Relaxed structures from a DFT study of Mg in place of Al at the 180° domain wall on (10-10) in wurtzite AlN

They can include metastable forms and reference structures, such as a clean host or a free molecule. Learned potentials proposed many of the starting structures, and made any amorphous part.

The defect with the wall at one place (Al107MgN108, charge -1), relaxed in r2SCAN+rVV10:
216
Lattice="10.0516 0 0 0 9.1249 0 0.0001 1.5206 23.7574" pbc="T T T"
N 2.682 2.197 0.929
Al 4.59 2.197 0.927
N 7.707 2.197 0.931
Al 9.615 2.196 0.931
N 2.683 5.238 0.932
Al 4.591 5.238 0.93
N 7.705 5.238 0.934
Al 9.614 5.238 0.938
N 2.682 8.28 0.929
Al 4.59 8.28 0.928
N 7.707 8.28 0.931
Al 9.615 8.281 0.931
N 0.186 0.676 1.78
Al 2.062 0.676 1.761
N 5.211 0.676 1.777
Al 7.088 0.676 1.762
N 0.186 3.716 1.781
Al 2.063 3.717 1.762
N 5.211 3.717 1.778
Al 7.088 3.717 1.763
N 0.186 6.761 1.781
Al 2.063 6.76 1.762
N 5.211 6.76 1.778
Al 7.088 6.76 1.763
N 2.688 0.676 3.529
Al 4.577 0.676 3.534
N 7.713 0.676 3.53
Al 9.603 0.676 3.535
N 2.688 3.717 3.53
Al 4.577 3.717 3.534
N 7.713 3.717 3.531
Al 9.603 3.717 3.536
N 2.688 6.76 3.53
Al 4.577 6.76 3.534
N 7.713 6.76 3.531
Al 9.603 6.76 3.536
N 0.175 2.196 4.406
Al 2.064 2.197 4.398
N 5.201 2.197 4.405
Al 7.09 2.197 4.398
N 0.175 5.238 4.404
Al 2.064 5.238 4.397
N 5.201 5.238 4.404
Al 7.09 5.238 4.398
N 0.175 8.281 4.405
Al 2.064 8.281 4.397
N 5.201 8.28 4.405
Al 7.09 8.281 4.398
N 2.699 2.197 6.157
Al 4.575 2.197 6.17
N 7.724 2.197 6.158
Al 9.601 2.197 6.17
N 2.699 5.238 6.155
Al 4.575 5.238 6.169
N 7.724 5.238 6.157
Al 9.601 5.238 6.168
N 2.699 8.281 6.156
Al 4.575 8.281 6.169
N 7.724 8.28 6.157
Al 9.601 8.281 6.169
N 0.169 0.676 7.003
Al 2.077 0.676 7.003
N 5.194 0.676 7.005
Al 7.103 0.676 7.004
N 0.169 3.718 7.003
Al 2.077 3.718 7.002
N 5.194 3.717 7.005
Al 7.103 3.717 7.004
N 0.17 6.759 6.998
Al 2.078 6.759 7
N 5.194 6.759 7.003
Al 7.102 6.759 7.002
N 2.173 0.676 8.848
N 2.173 3.718 8.848
N 2.174 6.759 8.845
N 7.197 6.759 8.848
Al 0.264 0.676 8.857
Al 5.29 0.676 8.86
N 7.198 0.676 8.85
Al 0.264 3.718 8.857
Al 5.29 3.717 8.86
N 7.198 3.717 8.85
Al 0.265 6.759 8.85
Al 5.29 6.759 8.857
Al 2.788 2.197 9.695
N 4.666 2.197 9.697
Al 7.815 2.197 9.696
N 9.691 2.197 9.691
Al 2.789 5.239 9.692
N 4.666 5.239 9.695
Al 7.815 5.239 9.693
N 9.691 5.242 9.687
Al 2.79 8.279 9.692
N 4.666 8.279 9.695
Al 7.815 8.279 9.694
N 9.691 8.276 9.687
N 2.157 2.197 11.447
N 2.161 5.241 11.445
N 7.184 5.24 11.447
N 2.161 8.277 11.445
N 7.184 8.279 11.447
Al 0.267 2.197 11.462
Al 5.297 2.197 11.465
N 7.185 2.197 11.451
Al 0.273 5.244 11.453
Al 5.297 5.239 11.462
Al 0.273 8.274 11.453
Al 5.298 8.28 11.463
Al 2.774 3.718 12.333
N 4.666 3.719 12.322
Al 7.808 3.72 12.335
N 9.697 3.731 12.301
Al 2.778 6.759 12.335
N 4.67 6.759 12.327
Al 7.804 6.759 12.334
N 9.696 6.759 12.322
Al 2.774 9.8 12.333
N 4.666 9.799 12.322
Al 7.808 9.799 12.335
N 9.697 9.787 12.301
Al 0.253 3.709 14.078
N 2.153 3.718 14.079
Al 5.289 3.721 14.088
N 7.169 3.728 14.078
Al 0.262 6.759 14.092
N 2.153 6.759 14.083
Al 5.288 6.759 14.094
N 7.179 6.759 14.083
Al 0.253 9.809 14.078
N 2.153 9.8 14.079
Al 5.289 9.797 14.088
N 7.169 9.79 14.078
N 9.642 2.197 14.839
N 4.683 2.197 14.947
Al 2.785 2.197 14.971
Al 7.801 2.197 14.957
Al 2.766 5.234 14.97
N 4.659 5.24 14.963
Al 7.802 5.236 14.969
N 9.692 5.239 14.959
Al 2.766 8.284 14.97
N 4.659 8.279 14.963
Al 7.802 8.282 14.969
N 9.692 8.279 14.959
Mg 0.258 2.197 16.718
N 2.284 2.197 16.721
Al 5.274 2.197 16.722
N 7.174 2.197 16.721
Al 0.252 5.232 16.733
N 2.152 5.239 16.723
Al 5.287 5.242 16.723
N 7.167 5.246 16.717
Al 0.252 8.286 16.733
N 2.152 8.28 16.723
Al 5.287 8.276 16.723
N 7.167 8.272 16.717
Al 2.786 3.713 17.596
N 4.683 3.73 17.61
Al 7.802 3.725 17.604
Al 2.767 6.759 17.598
N 4.659 6.759 17.604
Al 7.81 6.759 17.594
N 9.695 6.759 17.599
Al 2.786 9.806 17.596
N 4.683 9.788 17.61
Al 7.802 9.794 17.604
N 9.643 3.812 17.662
N 9.643 9.706 17.662
Al 0.252 3.729 19.354
N 2.155 3.721 19.363
Al 5.289 3.719 19.361
N 7.17 3.718 19.374
Al 0.255 6.759 19.356
N 2.152 6.759 19.363
Al 5.289 6.759 19.354
N 7.183 6.759 19.36
Al 0.252 9.789 19.354
N 2.155 9.797 19.363
Al 5.289 9.799 19.361
N 7.17 9.8 19.374
Al 2.775 2.197 20.221
N 4.664 2.197 20.241
Al 7.811 2.197 20.224
N 9.697 2.197 20.246
Al 2.779 5.239 20.226
N 4.668 5.242 20.243
Al 7.814 5.237 20.226
Al 2.779 8.28 20.226
N 4.668 8.276 20.243
Al 7.814 8.281 20.226
N 9.698 5.248 20.265
N 9.698 8.27 20.265
Al 0.274 2.197 21.994
N 2.152 2.197 21.995
Al 5.301 2.197 21.992
N 7.178 2.197 21.996
Al 0.277 5.242 22.006
N 2.155 5.239 21.998
Al 5.302 5.239 21.995
N 7.178 5.24 21.997
Al 0.277 8.277 22.006
N 2.155 8.279 21.998
Al 5.302 8.279 21.995
N 7.178 8.278 21.997
Al 2.777 3.717 22.829
N 4.686 3.717 22.841
Al 7.804 3.718 22.83
N 9.713 3.717 22.847
Al 2.779 6.759 22.832
N 4.687 6.759 22.844
Al 7.806 6.759 22.833
Al 2.777 9.802 22.829
N 4.686 9.801 22.841
Al 7.804 9.8 22.83
N 9.713 9.802 22.847
N 9.714 6.759 22.857

The defect with the wall at one place (Al107MgN108, charge -1), relaxed in r2SCAN+rVV10:
216
Lattice="10.0516 0 0 0 9.1249 0 0.0001 1.5206 23.7574" pbc="T T T"
N 2.683 2.196 0.922
Al 4.59 2.196 0.932
N 7.706 2.196 0.919
Al 9.615 2.196 0.925
N 2.682 5.238 0.925
Al 4.59 5.238 0.934
N 7.707 5.238 0.923
Al 9.617 5.238 0.932
N 2.682 8.279 0.924
Al 4.591 8.279 0.934
N 7.707 8.28 0.923
Al 9.617 8.28 0.932
N 0.189 0.679 1.761
Al 2.065 0.676 1.768
N 5.214 0.676 1.77
Al 7.091 0.676 1.766
N 0.189 3.713 1.761
Al 2.065 3.716 1.768
N 5.214 3.716 1.77
Al 7.091 3.716 1.766
N 0.189 6.759 1.766
Al 2.066 6.759 1.771
N 5.214 6.759 1.771
Al 7.092 6.759 1.769
N 2.696 0.677 3.521
Al 4.582 0.676 3.537
N 7.718 0.678 3.52
Al 9.606 0.681 3.528
N 2.696 3.716 3.521
Al 4.582 3.717 3.537
N 7.718 3.714 3.52
Al 9.606 3.711 3.528
N 2.694 6.759 3.526
Al 4.582 6.759 3.54
N 7.723 6.759 3.522
Al 9.613 6.759 3.536
N 0.184 2.196 4.397
Al 2.076 2.196 4.408
N 5.21 2.196 4.402
Al 7.102 2.196 4.41
N 0.183 5.224 4.375
Al 2.072 5.236 4.41
N 5.213 5.236 4.396
Al 7.106 5.237 4.408
N 0.183 8.293 4.375
Al 2.072 8.281 4.41
N 5.213 8.281 4.396
Al 7.106 8.28 4.407
N 2.701 2.196 6.158
Al 4.591 2.196 6.169
N 7.727 2.196 6.158
Al 9.618 2.196 6.167
N 2.711 5.227 6.153
Al 4.591 5.234 6.162
N 7.726 5.237 6.153
Al 9.626 5.246 6.153
N 2.711 8.29 6.153
Al 4.591 8.283 6.162
N 7.726 8.28 6.153
Al 9.626 8.271 6.153
N 0.237 6.759 6.914
N 0.187 0.676 7.033
Al 2.077 0.674 7.044
N 5.221 0.677 7.037
Al 7.113 0.672 7.044
N 0.187 3.716 7.033
Al 2.077 3.719 7.044
N 5.221 3.716 7.037
Al 7.113 3.721 7.044
Al 2.078 6.759 7.031
N 5.197 6.759 7.021
Al 7.094 6.759 7.046
N 2.713 0.684 8.791
Al 4.593 0.679 8.797
N 7.727 0.676 8.798
Al 9.628 0.67 8.808
N 2.713 3.709 8.791
Al 4.593 3.713 8.797
N 7.727 3.717 8.798
Al 9.628 3.723 8.808
N 2.705 6.759 8.796
Al 4.605 6.759 8.797
N 7.595 6.759 8.796
Mg 9.621 6.759 8.793
N 0.184 2.196 9.674
Al 2.069 2.196 9.668
N 5.221 2.196 9.678
Al 7.113 2.197 9.672
N 0.237 5.143 9.736
Al 2.077 5.231 9.678
N 5.196 5.225 9.685
Al 7.093 5.243 9.671
Al 2.077 8.287 9.678
N 5.196 8.292 9.685
Al 7.093 8.275 9.671
N 0.237 8.374 9.736
N 2.697 2.196 11.434
Al 4.59 2.196 11.429
N 7.728 2.196 11.437
Al 9.625 2.196 11.43
N 2.709 5.237 11.448
Al 4.591 5.236 11.435
N 7.725 5.234 11.438
Al 9.628 5.226 11.429
N 2.709 8.28 11.448
Al 4.591 8.281 11.435
N 7.725 8.283 11.438
Al 9.628 8.291 11.428
N 0.181 3.707 12.34
Al 2.065 3.718 12.301
N 5.212 3.713 12.318
Al 7.101 3.717 12.301
N 0.182 6.759 12.32
Al 2.069 6.759 12.299
N 5.216 6.759 12.315
Al 7.105 6.759 12.295
N 0.182 9.81 12.34
Al 2.065 9.799 12.301
N 5.212 9.804 12.318
Al 7.101 9.8 12.301
N 2.702 3.715 14.071
Al 4.578 3.716 14.07
N 7.725 3.716 14.073
Al 9.603 3.714 14.081
N 2.702 6.758 14.071
Al 4.579 6.758 14.067
N 7.728 6.759 14.069
Al 9.606 6.759 14.069
N 2.702 9.802 14.071
Al 4.578 9.801 14.07
N 7.725 9.801 14.073
Al 9.603 9.803 14.08
N 0.166 2.196 14.932
Al 2.074 2.196 14.908
N 5.193 2.196 14.919
Al 7.101 2.196 14.907
N 0.167 5.239 14.922
Al 2.076 5.237 14.905
N 5.194 5.238 14.916
Al 7.103 5.239 14.904
N 0.167 8.279 14.922
Al 2.076 8.28 14.904
N 5.194 8.279 14.915
Al 7.103 8.279 14.904
Al 0.266 2.196 16.77
N 2.175 2.196 16.766
Al 5.289 2.196 16.762
N 7.198 2.196 16.764
Al 0.265 5.238 16.763
N 2.174 5.237 16.763
Al 5.29 5.238 16.76
N 7.198 5.238 16.761
Al 0.265 8.279 16.763
N 2.174 8.28 16.763
Al 5.29 8.279 16.759
N 7.198 8.279 16.761
Al 2.793 3.717 17.595
N 4.669 3.718 17.61
Al 7.818 3.717 17.594
N 9.694 3.718 17.613
Al 2.792 6.759 17.594
N 4.669 6.759 17.609
Al 7.818 6.759 17.593
N 9.695 6.759 17.611
Al 2.793 9.799 17.595
N 4.669 9.799 17.61
Al 7.818 9.8 17.594
N 9.694 9.799 17.613
Al 0.278 3.717 19.368
N 2.167 3.717 19.363
Al 5.303 3.717 19.366
N 7.192 3.717 19.362
Al 0.278 6.759 19.367
N 2.167 6.759 19.362
Al 5.303 6.759 19.366
N 7.192 6.759 19.361
Al 0.278 9.799 19.368
N 2.167 9.8 19.363
Al 5.303 9.8 19.366
N 7.192 9.8 19.362
Al 2.79 2.196 20.23
N 4.68 2.196 20.236
Al 7.816 2.196 20.229
N 9.706 2.196 20.236
Al 2.791 5.238 20.23
N 4.68 5.238 20.237
Al 7.816 5.238 20.229
N 9.705 5.238 20.237
Al 2.791 8.279 20.23
N 4.68 8.279 20.237
Al 7.816 8.279 20.23
N 9.706 8.279 20.238
Al 0.28 2.195 22
N 2.156 2.196 21.989
Al 5.305 2.196 22.001
N 7.181 2.195 21.987
Al 0.28 5.238 22.001
N 2.156 5.238 21.989
Al 5.305 5.238 22.001
N 7.181 5.239 21.988
Al 0.28 8.279 22.002
N 2.157 8.279 21.99
Al 5.305 8.279 22.002
N 7.182 8.279 21.989
Al 2.778 3.717 22.834
N 4.687 3.717 22.835
Al 7.802 3.717 22.831
N 9.71 3.717 22.83
Al 2.778 6.758 22.836
N 4.687 6.758 22.837
Al 7.804 6.758 22.835
N 9.712 6.758 22.835
Al 2.778 9.8 22.836
N 4.687 9.8 22.837
Al 7.803 9.8 22.834
N 9.712 9.8 22.835

The defect with the wall at one place (Al107MgN108, charge -1), relaxed in r2SCAN+rVV10:
216
Lattice="10.0516 0 0 0 9.1249 0 0.0001 1.5206 23.7574" pbc="T T T"
N 2.677 2.197 0.923
Al 4.585 2.197 0.93
N 7.702 2.197 0.924
Al 9.611 2.196 0.93
N 2.677 5.239 0.923
Al 4.585 5.239 0.93
N 7.702 5.239 0.924
Al 9.611 5.24 0.93
N 2.677 8.28 0.924
Al 4.585 8.28 0.931
N 7.702 8.28 0.925
Al 9.611 8.28 0.931
N 0.181 0.676 1.771
Al 2.058 0.676 1.764
N 5.207 0.676 1.771
Al 7.084 0.676 1.765
N 0.182 3.718 1.766
Al 2.058 3.718 1.762
N 5.207 3.718 1.769
Al 7.084 3.718 1.763
N 0.182 6.76 1.771
Al 2.058 6.76 1.764
N 5.207 6.76 1.771
Al 7.084 6.76 1.766
N 2.685 0.676 3.523
Al 4.575 0.676 3.536
N 7.711 0.676 3.525
Al 9.601 0.676 3.536
N 2.686 3.718 3.52
Al 4.574 3.718 3.534
N 7.71 3.718 3.522
Al 9.599 3.718 3.529
N 2.685 6.76 3.523
Al 4.575 6.76 3.536
N 7.711 6.76 3.525
Al 9.601 6.76 3.536
N 0.173 2.201 4.39
Al 2.062 2.198 4.398
N 5.199 2.198 4.397
Al 7.088 2.198 4.399
N 0.173 5.235 4.39
Al 2.062 5.238 4.398
N 5.2 5.238 4.397
Al 7.088 5.238 4.399
N 0.171 8.28 4.397
Al 2.06 8.28 4.4
N 5.201 8.28 4.398
Al 7.091 8.28 4.404
N 2.7 2.201 6.149
N 2.7 5.235 6.149
N 2.7 8.28 6.149
Al 4.574 2.199 6.168
N 7.723 2.198 6.152
Al 9.601 2.201 6.162
Al 4.574 5.237 6.168
N 7.723 5.238 6.152
Al 9.602 5.235 6.162
Al 4.574 8.28 6.169
N 7.724 8.28 6.158
Al 9.604 8.28 6.177
N 0.181 0.688 6.975
Al 2.08 0.679 7.001
N 5.19 0.678 6.994
Al 7.101 0.678 7.008
N 0.167 3.718 6.996
Al 2.075 3.718 7.005
N 5.195 3.718 7.001
Al 7.103 3.718 7.008
N 0.181 6.748 6.975
Al 2.08 6.757 7.001
N 5.19 6.758 6.994
Al 7.101 6.758 7.008
Al 0.251 0.67 8.84
N 2.171 0.676 8.841
N 7.176 0.688 8.848
N 2.167 3.718 8.848
N 7.176 6.748 8.848
Al 0.251 6.766 8.84
N 2.171 6.76 8.841
Al 5.281 0.681 8.855
Al 0.257 3.718 8.858
Al 5.284 3.718 8.86
N 7.193 3.718 8.85
Al 5.281 6.755 8.854
N 9.635 8.28 9.562
Al 2.775 2.193 9.696
N 4.653 2.2 9.697
Al 7.811 2.195 9.697
N 9.688 2.197 9.691
Al 2.775 5.242 9.696
N 4.653 5.236 9.697
Al 7.811 5.241 9.697
N 9.688 5.239 9.691
Al 2.794 8.28 9.697
N 4.676 8.28 9.681
Al 7.807 8.28 9.68
N 7.169 2.205 11.45
N 7.169 5.23 11.45
Mg 0.263 8.28 11.448
Al 0.257 2.191 11.47
N 2.155 2.197 11.455
Al 5.292 2.201 11.46
Al 0.257 5.245 11.47
N 2.155 5.239 11.455
Al 5.292 5.235 11.46
N 2.286 8.28 11.452
Al 5.28 8.28 11.459
N 7.176 8.28 11.453
Al 2.765 3.718 12.329
N 4.659 3.718 12.335
Al 7.809 3.718 12.326
N 9.696 3.718 12.33
N 4.684 6.747 12.341
Al 2.785 6.765 12.327
Al 7.801 6.753 12.335
Al 2.785 9.795 12.327
N 4.684 9.814 12.341
Al 7.801 9.808 12.335
N 9.644 6.666 12.391
N 9.644 9.894 12.391
Al 0.255 3.718 14.086
N 2.15 3.718 14.094
Al 5.289 3.718 14.085
N 7.181 3.718 14.091
Al 0.252 6.749 14.083
N 2.153 6.756 14.095
Al 5.289 6.758 14.091
N 7.169 6.759 14.105
Al 0.252 9.812 14.083
N 2.153 9.805 14.095
Al 5.289 9.803 14.091
N 7.169 9.801 14.105
Al 2.772 2.197 14.963
N 4.664 2.201 14.974
Al 7.808 2.196 14.963
N 9.695 2.207 14.995
Al 2.772 5.239 14.963
N 4.664 5.235 14.974
Al 7.808 5.24 14.963
N 9.695 5.229 14.995
Al 2.768 8.28 14.958
N 4.66 8.28 14.972
Al 7.805 8.28 14.961
N 9.694 8.28 14.977
Al 0.267 2.2 16.73
N 2.159 2.198 16.733
Al 5.292 2.198 16.72
N 7.182 2.199 16.73
Al 0.267 5.236 16.73
N 2.159 5.237 16.733
Al 5.292 5.238 16.72
N 7.182 5.237 16.73
Al 0.265 8.28 16.719
N 2.157 8.28 16.729
Al 5.291 8.28 16.717
N 7.182 8.28 16.73
Al 2.782 3.718 17.6
N 4.672 3.718 17.608
Al 7.808 3.718 17.599
N 9.697 3.718 17.62
Al 2.781 6.76 17.596
N 4.672 6.76 17.605
Al 7.807 6.759 17.596
N 9.697 6.76 17.611
Al 2.781 9.8 17.596
N 4.671 9.801 17.605
Al 7.807 9.801 17.596
N 9.697 9.8 17.611
Al 0.269 3.718 19.365
N 2.162 3.718 19.364
Al 5.295 3.718 19.358
N 7.186 3.718 19.363
Al 0.268 6.76 19.359
N 2.161 6.76 19.362
Al 5.294 6.76 19.356
N 7.186 6.759 19.361
Al 0.268 9.8 19.359
N 2.161 9.801 19.362
Al 5.294 9.801 19.355
N 7.186 9.801 19.361
Al 2.787 2.196 20.228
N 4.675 2.196 20.238
Al 7.813 2.197 20.228
N 9.7 2.196 20.242
Al 2.787 5.239 20.228
N 4.675 5.239 20.238
Al 7.813 5.239 20.228
N 9.7 5.24 20.242
Al 2.787 8.28 20.227
N 4.675 8.28 20.237
Al 7.812 8.28 20.227
N 9.7 8.28 20.24
Al 0.275 2.196 22
N 2.152 2.196 21.99
Al 5.3 2.197 21.997
N 7.177 2.197 21.99
Al 0.275 5.239 22
N 2.152 5.239 21.99
Al 5.3 5.239 21.997
N 7.177 5.239 21.99
Al 0.274 8.281 21.999
N 2.152 8.28 21.989
Al 5.3 8.28 21.997
N 7.177 8.28 21.989
Al 2.774 3.718 22.831
N 4.683 3.718 22.837
Al 7.799 3.718 22.832
N 9.708 3.717 22.837
Al 2.774 6.76 22.832
N 4.683 6.76 22.837
Al 7.799 6.76 22.832
N 9.708 6.76 22.838
Al 2.774 9.801 22.832
N 4.683 9.801 22.837
Al 7.799 9.801 22.832
N 9.708 9.801 22.839

The defect with the wall at one place (Al107MgN108, charge -1), relaxed in r2SCAN+rVV10:
216
Lattice="10.0516 0 0 0 9.1249 0 0.0001 1.5206 23.7574" pbc="T T T"
N 2.674 2.196 0.923
Al 4.582 2.197 0.93
N 7.699 2.197 0.923
Al 9.608 2.196 0.929
N 2.674 5.239 0.923
Al 4.583 5.239 0.93
N 7.699 5.239 0.924
Al 9.608 5.24 0.929
N 2.674 8.28 0.923
Al 4.583 8.28 0.931
N 7.699 8.28 0.924
Al 9.608 8.28 0.931
N 0.179 0.676 1.769
Al 2.056 0.676 1.764
N 5.204 0.676 1.772
Al 7.082 0.676 1.765
N 0.179 3.718 1.765
Al 2.056 3.718 1.762
N 5.204 3.718 1.771
Al 7.081 3.718 1.763
N 0.179 6.759 1.77
Al 2.056 6.76 1.764
N 5.204 6.76 1.772
Al 7.082 6.76 1.766
N 2.682 0.676 3.522
Al 4.569 0.676 3.535
N 7.707 0.676 3.524
Al 9.596 0.676 3.533
N 2.682 3.718 3.519
Al 4.569 3.718 3.534
N 7.706 3.718 3.521
Al 9.594 3.718 3.525
N 2.682 6.759 3.522
Al 4.569 6.76 3.536
N 7.707 6.759 3.524
Al 9.596 6.759 3.533
N 0.169 2.201 4.388
Al 2.061 2.198 4.402
N 5.195 2.197 4.399
Al 7.086 2.197 4.404
N 0.169 5.234 4.388
Al 2.061 5.237 4.402
N 5.195 5.238 4.399
Al 7.086 5.238 4.404
N 0.17 8.28 4.393
Al 2.061 8.28 4.404
N 5.196 8.28 4.4
Al 7.088 8.28 4.407
N 2.686 2.2 6.151
Al 4.575 2.196 6.166
N 7.707 2.199 6.154
Al 9.599 2.204 6.153
N 2.686 5.236 6.151
Al 4.575 5.239 6.166
N 7.707 5.236 6.154
Al 9.599 5.232 6.153
N 2.684 8.28 6.153
Al 4.576 8.28 6.167
N 7.712 8.28 6.157
Al 9.607 8.28 6.163
N 0.172 0.692 7.001
Al 2.057 0.678 7.033
N 5.201 0.677 7.03
Al 7.089 0.676 7.039
N 0.17 3.718 7.027
Al 2.059 3.718 7.034
N 5.197 3.718 7.033
Al 7.084 3.718 7.038
N 0.172 6.744 7.001
Al 2.057 6.758 7.033
N 5.201 6.759 7.03
Al 7.089 6.76 7.039
N 2.706 0.684 8.774
Al 4.574 0.674 8.803
N 7.724 0.68 8.788
Al 9.611 0.673 8.783
N 2.693 3.718 8.786
Al 4.568 3.718 8.804
N 7.721 3.718 8.789
Al 9.602 3.718 8.803
N 2.706 6.752 8.774
Al 4.574 6.762 8.803
N 7.724 6.756 8.788
Al 9.611 6.763 8.783
N 0.203 8.28 9.509
N 0.167 2.197 9.631
Al 2.073 2.191 9.637
N 5.189 2.198 9.635
Al 7.101 2.196 9.643
N 0.166 5.238 9.631
Al 2.073 5.244 9.636
N 5.189 5.237 9.635
Al 7.101 5.239 9.643
Al 2.067 8.28 9.632
N 5.207 8.28 9.63
Al 7.116 8.28 9.652
N 2.297 8.28 11.442
Al 0.253 2.193 11.496
N 2.171 2.198 11.483
Al 5.281 2.201 11.491
N 7.177 2.206 11.488
Al 0.253 5.243 11.496
N 2.171 5.237 11.483
Al 5.281 5.235 11.491
N 7.177 5.23 11.488
Mg 0.211 8.28 11.489
Al 5.259 8.28 11.489
N 7.188 8.28 11.502
Al 2.776 3.718 12.323
N 4.654 3.718 12.34
Al 7.82 3.718 12.323
N 9.692 3.718 12.331
N 4.674 6.747 12.347
Al 7.808 6.747 12.339
Al 2.788 6.769 12.311
Al 2.788 9.791 12.311
N 4.674 9.814 12.347
Al 7.808 9.814 12.34
N 9.638 6.658 12.402
N 9.638 9.903 12.402
Al 0.26 3.718 14.091
N 2.152 3.718 14.093
Al 5.295 3.718 14.091
N 7.185 3.718 14.094
Al 0.259 6.747 14.091
N 2.156 6.758 14.089
Al 5.291 6.758 14.098
N 7.169 6.758 14.111
Al 0.259 9.813 14.091
N 2.156 9.803 14.089
Al 5.291 9.803 14.098
N 7.169 9.802 14.111
Al 2.772 2.196 14.959
N 4.665 2.201 14.975
Al 7.809 2.196 14.966
N 9.697 2.207 14.998
Al 2.772 5.239 14.959
N 4.665 5.234 14.975
Al 7.809 5.239 14.966
N 9.697 5.228 14.998
Al 2.769 8.28 14.956
N 4.661 8.28 14.974
Al 7.804 8.28 14.963
N 9.695 8.28 14.978
Al 0.269 2.201 16.733
N 2.16 2.198 16.731
Al 5.293 2.198 16.722
N 7.183 2.199 16.733
Al 0.269 5.235 16.733
N 2.16 5.238 16.731
Al 5.293 5.237 16.722
N 7.183 5.237 16.733
Al 0.266 8.28 16.721
N 2.157 8.28 16.728
Al 5.293 8.28 16.72
N 7.183 8.28 16.733
Al 2.783 3.718 17.598
N 4.673 3.718 17.609
Al 7.809 3.718 17.601
N 9.698 3.718 17.622
Al 2.781 6.76 17.596
N 4.672 6.759 17.606
Al 7.808 6.759 17.598
N 9.698 6.76 17.612
Al 2.781 9.8 17.596
N 4.672 9.801 17.606
Al 7.808 9.801 17.598
N 9.698 9.8 17.611
Al 0.269 3.718 19.366
N 2.162 3.718 19.363
Al 5.295 3.718 19.359
N 7.186 3.718 19.365
Al 0.268 6.76 19.36
N 2.161 6.76 19.361
Al 5.294 6.759 19.357
N 7.186 6.759 19.363
Al 0.268 9.8 19.36
N 2.161 9.801 19.361
Al 5.294 9.801 19.356
N 7.186 9.801 19.363
Al 2.787 2.196 20.228
N 4.674 2.196 20.238
Al 7.812 2.196 20.229
N 9.7 2.195 20.242
Al 2.787 5.239 20.228
N 4.674 5.239 20.238
Al 7.812 5.239 20.229
N 9.7 5.24 20.242
Al 2.786 8.28 20.227
N 4.674 8.28 20.238
Al 7.812 8.28 20.228
N 9.7 8.28 20.24
Al 0.274 2.196 22
N 2.151 2.196 21.989
Al 5.299 2.196 21.998
N 7.176 2.196 21.99
Al 0.274 5.239 22
N 2.151 5.239 21.989
Al 5.299 5.239 21.998
N 7.176 5.239 21.99
Al 0.273 8.28 21.999
N 2.151 8.28 21.989
Al 5.299 8.28 21.997
N 7.176 8.28 21.989
Al 2.773 3.717 22.831
N 4.681 3.718 22.837
Al 7.798 3.717 22.832
N 9.706 3.717 22.837
Al 2.773 6.76 22.831
N 4.681 6.76 22.837
Al 7.798 6.76 22.832
N 9.706 6.76 22.837
Al 2.773 9.801 22.832
N 4.681 9.801 22.838
Al 7.798 9.801 22.832
N 9.707 9.8 22.838
